Relaxed crystal structures

SrSn3Te4 (Pm), relaxed in r2SCAN+rVV10:
{"group": "Pm", "cell": {"a": 4.627, "b": 4.544, "c": 12.526, "beta": 89.66}, "sites": [["Sr", "1a", 0, 0, 0], ["Sn", "1a", 0.2828, 0, 0.4935], ["Sn", "1b", 0.5518, 0.5, 0.7258], ["Sn", "1b", 0.8137, 0.5, 0.229], ["Te", "1a", 0.3936, 0, 0.2374], ["Te", "1a", 0.9787, 0, 0.7268], ["Te", "1b", 0.4997, 0.5, 0.9574], ["Te", "1b", 0.8743, 0.5, 0.4567]]}

CaGe3Se4 (Pm), relaxed in r2SCAN+rVV10:
{"group": "Pm", "cell": {"a": 4.184, "b": 3.975, "c": 11.604, "beta": 90.75}, "sites": [["Ca", "1a", 0, 0, 0], ["Ge", "1a", 0.0306, 0, 0.5027], ["Ge", "1b", 0.4767, 0.5, 0.238], ["Ge", "1b", 0.5073, 0.5, 0.7345], ["Se", "1a", 0.0692, 0, 0.254], ["Se", "1a", 0.9212, 0, 0.7426], ["Se", "1b", 0.4399, 0.5, 0.5135], ["Se", "1b", 0.4976, 0.5, 0.0132]]}

SrSn3Te4 (Pm), relaxed in r2SCAN+rVV10:
{"group": "Pm", "cell": {"a": 4.563, "b": 4.536, "c": 12.968, "beta": 89.55}, "sites": [["Sr", "1a", 0, 0, 0], ["Sn", "1a", 0.0225, 0, 0.5005], ["Sn", "1b", 0.5169, 0.5, 0.7369], ["Sn", "1b", 0.483, 0.5, 0.2441], ["Te", "1a", 0.0137, 0, 0.2565], ["Te", "1a", 0.9813, 0, 0.7437], ["Te", "1b", 0.4993, 0.5, 0.0061], ["Te", "1b", 0.4975, 0.5, 0.5029]]}
